Relaxed surfaces of Cu5LiPt6O12 (P2/m)

Miller indices refer to the conventional cell with roughly a = 6.0 Å, b = 5.2 Å, c = 9.5 Å, beta = 108.6°. A slab's termination, or an adsorbate's site, needn't be the most stable one. Unless it was free, the lattice is the bulk crystal's, which may come from another functional.

A (21-1) slab (20 Cu, 4 Li, 48 O and 24 Pt atoms, net moment 3.8 μB), relaxed in r2SCAN:
96
Lattice="10.8206 0 0 4.1077 10.0347 0 0 0 23.3663" pbc="T T F"
O 3.474 2.792 7.221
O 6.043 4.483 7.248
O 8.438 6.169 7.179
O 13.434 9.526 7.184
O 1.071 1.16 7.273
O 10.95 7.86 7.319
Pt 9.977 1.267 7.81
Cu 7.013 3.047 7.818
Pt 4.144 4.572 7.835
Cu 6.623 6.238 7.816
Pt 3.671 8.039 7.833
Pt 9.099 7.977 7.781
Cu 11.591 9.596 7.822
Cu 6.12 9.726 7.822
Pt 4.503 1.286 7.876
Cu 1.668 2.88 7.883
Pt 9.439 4.653 7.851
Li 11.963 6.313 7.891
O 8.002 1.426 8.313
O 7.123 8.106 8.289
O 2.189 4.658 8.375
O 9.745 9.771 8.411
O 10.612 3.08 8.465
O 4.779 6.409 8.453
O 4.381 1.572 9.808
O 6.773 3.249 9.784
O 9.377 4.902 9.815
O 11.753 6.57 9.777
O 3.536 8.237 9.796
O 5.906 9.923 9.781
Pt 7.887 1.697 10.343
Pt 7.004 8.361 10.34
Cu 10.794 0.021 10.398
Pt 2.477 1.687 10.399
Cu 10.391 3.333 10.403
Cu 4.931 3.369 10.391
Pt 7.455 5.026 10.422
Pt 12.847 5.011 10.355
Cu 4.541 6.67 10.382
Pt 12.425 8.348 10.41
Li 9.541 10.004 10.396
Cu 9.966 6.702 10.453
O 8.972 0.133 11.035
O 11.379 1.788 11.036
O 3.124 3.477 11.011
O 5.54 5.14 11.046
O 8.116 6.825 11.053
O 10.543 8.446 11.059
O 7.716 2 12.331
O 10.122 3.655 12.332
O 12.659 5.377 12.308
O 4.266 6.998 12.313
O 6.841 8.683 12.321
O 5.15 0.312 12.356
Cu 13.236 7.121 12.913
Pt 4.927 8.797 12.944
Cu 3.343 0.42 12.975
Cu 8.704 0.455 12.964
Pt 5.797 2.101 12.967
Pt 11.208 2.091 13.023
Li 2.841 3.819 12.97
Cu 8.301 3.767 12.968
Pt 5.378 5.462 13.026
Pt 10.777 5.475 12.957
Cu 7.84 7.153 12.984
Pt 10.355 8.812 13.011
O 1.502 0.54 13.582
O 3.893 2.216 13.558
O 6.476 3.9 13.586
O 8.846 5.586 13.57
O 11.449 7.253 13.589
O 13.825 8.921 13.552
O 8.483 0.709 14.902
O 7.603 7.414 14.914
O 2.637 4.052 14.955
O 10.193 9.165 14.992
O 11.093 2.363 15.053
O 5.258 5.717 15.077
Cu 1.261 0.741 15.549
Cu 6.606 0.908 15.483
Pt 3.771 2.503 15.491
Cu 6.262 4.097 15.544
Cu 11.612 4.227 15.544
Pt 8.71 5.784 15.533
Li 11.24 7.51 15.475
Pt 13.763 9.17 15.515
Pt 8.238 9.251 15.531
Pt 9.118 2.522 15.556
Pt 3.282 5.846 15.585
Cu 5.759 7.585 15.551
O 12.252 5.963 16.047
O 4.8 0.996 16.145
O 7.203 2.629 16.094
O 6.338 9.34 16.118
O 9.768 4.297 16.183
O 3.944 7.654 16.188

A (21-1) slab with H2O added as an adsorbate (20 Cu, 2 H, 4 Li, 49 O and 24 Pt atoms, net moment 3.9 μB), relaxed in r2SCAN with the first 48 atoms held:
99
Lattice="10.8206 0 0 4.1077 10.0347 0 0 0 23.3663" pbc="T T F"
O 8.438 6.169 5.929
O 13.434 9.526 5.934
O 1.071 1.16 6.023
O 3.474 2.792 5.971
O 6.043 4.483 5.998
O 10.95 7.86 6.069
Pt 9.099 7.977 6.531
Pt 4.503 1.286 6.626
Pt 9.977 1.267 6.56
Cu 1.668 2.88 6.633
Cu 7.013 3.047 6.568
Pt 4.144 4.572 6.585
Pt 9.439 4.653 6.601
Cu 6.623 6.238 6.566
Li 11.963 6.313 6.641
Pt 3.671 8.039 6.583
Cu 11.591 9.596 6.572
Cu 6.12 9.726 6.572
O 7.123 8.106 7.039
O 8.002 1.426 7.063
O 2.189 4.658 7.125
O 10.612 3.08 7.215
O 4.779 6.409 7.203
O 9.745 9.771 7.161
O 6.773 3.249 8.534
O 11.753 6.57 8.527
O 3.536 8.237 8.546
O 5.906 9.923 8.531
O 4.381 1.572 8.558
O 9.377 4.902 8.565
Cu 10.794 0.021 9.148
Pt 2.477 1.687 9.149
Pt 7.887 1.697 9.093
Cu 4.931 3.369 9.141
Pt 12.847 5.011 9.105
Cu 4.541 6.67 9.132
Pt 7.004 8.361 9.09
Li 9.541 10.004 9.146
Cu 10.391 3.333 9.153
Pt 7.455 5.026 9.172
Cu 9.966 6.702 9.203
Pt 12.425 8.348 9.16
O 8.972 0.133 9.785
O 11.379 1.788 9.786
O 3.124 3.477 9.761
O 5.54 5.14 9.796
O 8.116 6.825 9.803
O 10.543 8.446 9.809
O 5.149 0.315 11.106
O 7.718 1.996 11.083
O 10.119 3.659 11.08
O 12.656 5.387 11.056
O 4.265 6.999 11.06
O 6.846 8.688 11.068
Cu 3.339 0.425 11.718
Cu 8.712 0.442 11.718
Pt 5.797 2.101 11.719
Li 2.84 3.827 11.716
Cu 8.296 3.771 11.71
Pt 10.773 5.478 11.707
Cu 13.236 7.128 11.675
Cu 7.843 7.16 11.733
Pt 4.927 8.794 11.694
Pt 11.203 2.094 11.77
Pt 5.375 5.463 11.773
Pt 10.349 8.814 11.761
O 1.497 0.541 12.326
O 3.891 2.22 12.305
O 6.475 3.901 12.336
O 8.843 5.589 12.322
O 11.44 7.255 12.34
O 13.828 8.906 12.335
O 8.456 0.737 13.648
O 2.627 4.057 13.691
O 7.597 7.426 13.661
O 10.179 9.177 13.739
O 11.087 2.379 13.799
O 5.254 5.725 13.819
Cu 6.586 0.929 14.236
Pt 3.754 2.505 14.24
Li 11.24 7.524 14.222
Cu 1.295 0.78 14.285
Pt 9.112 2.54 14.316
Cu 6.261 4.114 14.294
Cu 11.607 4.242 14.284
Pt 8.706 5.797 14.286
Pt 3.278 5.853 14.316
Cu 5.746 7.607 14.269
Pt 13.701 9.209 14.292
Pt 8.231 9.259 14.293
O 12.253 5.973 14.793
O 4.785 1.005 14.912
O 7.197 2.649 14.861
O 9.769 4.314 14.944
O 3.947 7.661 14.939
O 6.329 9.359 14.881
O 13.546 9.443 16.366
H 9.807 0.264 16.623
H 14.205 8.754 16.586

A (21-1) slab with NH3 added as an adsorbate (20 Cu, 3 H, 4 Li, 1 N, 48 O and 24 Pt atoms, net moment 3.7 μB), relaxed in r2SCAN with the first 48 atoms held:
100
Lattice="10.8206 0 0 4.1077 10.0347 0 0 0 23.3663" pbc="T T F"
O 8.438 6.169 5.929
O 13.434 9.526 5.934
O 1.071 1.16 6.023
O 3.474 2.792 5.971
O 6.043 4.483 5.998
O 10.95 7.86 6.069
Pt 9.099 7.977 6.531
Pt 4.503 1.286 6.626
Pt 9.977 1.267 6.56
Cu 1.668 2.88 6.633
Cu 7.013 3.047 6.568
Pt 4.144 4.572 6.585
Pt 9.439 4.653 6.601
Cu 6.623 6.238 6.566
Li 11.963 6.313 6.641
Pt 3.671 8.039 6.583
Cu 11.591 9.596 6.572
Cu 6.12 9.726 6.572
O 7.123 8.106 7.039
O 8.002 1.426 7.063
O 2.189 4.658 7.125
O 10.612 3.08 7.215
O 4.779 6.409 7.203
O 9.745 9.771 7.161
O 6.773 3.249 8.534
O 11.753 6.57 8.527
O 3.536 8.237 8.546
O 5.906 9.923 8.531
O 4.381 1.572 8.558
O 9.377 4.902 8.565
Cu 10.794 0.021 9.148
Pt 2.477 1.687 9.149
Pt 7.887 1.697 9.093
Cu 4.931 3.369 9.141
Pt 12.847 5.011 9.105
Cu 4.541 6.67 9.132
Pt 7.004 8.361 9.09
Li 9.541 10.004 9.146
Cu 10.391 3.333 9.153
Pt 7.455 5.026 9.172
Cu 9.966 6.702 9.203
Pt 12.425 8.348 9.16
O 8.972 0.133 9.785
O 11.379 1.788 9.786
O 3.124 3.477 9.761
O 5.54 5.14 9.796
O 8.116 6.825 9.803
O 10.543 8.446 9.809
O 5.145 0.318 11.107
O 7.711 2.01 11.08
O 10.123 3.655 11.075
O 12.663 5.385 11.052
O 4.263 7.004 11.062
O 6.845 8.675 11.076
Cu 3.338 0.424 11.719
Cu 8.703 0.467 11.714
Pt 5.791 2.108 11.717
Li 2.842 3.832 11.716
Cu 8.301 3.775 11.728
Pt 10.772 5.472 11.7
Cu 7.85 7.127 11.744
Cu 13.233 7.128 11.658
Pt 4.928 8.799 11.698
Pt 11.208 2.095 11.769
Pt 5.374 5.469 11.774
Pt 10.347 8.816 11.759
O 1.501 0.542 12.336
O 3.886 2.224 12.307
O 6.469 3.907 12.333
O 11.442 7.256 12.323
O 13.822 8.93 12.302
O 8.844 5.553 12.361
O 8.48 0.728 13.649
O 2.626 4.081 13.693
O 7.581 7.455 13.669
O 10.175 9.18 13.74
O 11.085 2.38 13.791
O 5.242 5.738 13.821
Cu 6.597 0.931 14.228
Pt 3.761 2.532 14.239
Li 11.265 7.52 14.185
Cu 1.246 0.764 14.3
Pt 9.109 2.552 14.286
Cu 6.223 4.104 14.281
Cu 11.596 4.261 14.256
Pt 3.266 5.867 14.346
Pt 8.667 5.861 14.344
Cu 5.729 7.619 14.286
Pt 13.754 9.188 14.268
Pt 8.224 9.287 14.293
O 7.194 2.657 14.839
O 12.225 5.979 14.825
O 4.792 1.028 14.91
O 9.779 4.32 14.915
O 6.321 9.366 14.894
O 3.927 7.672 14.956
N 8.513 6.275 16.346
H 8.536 7.278 16.521
H 9.301 5.821 16.802
H 7.659 5.903 16.753
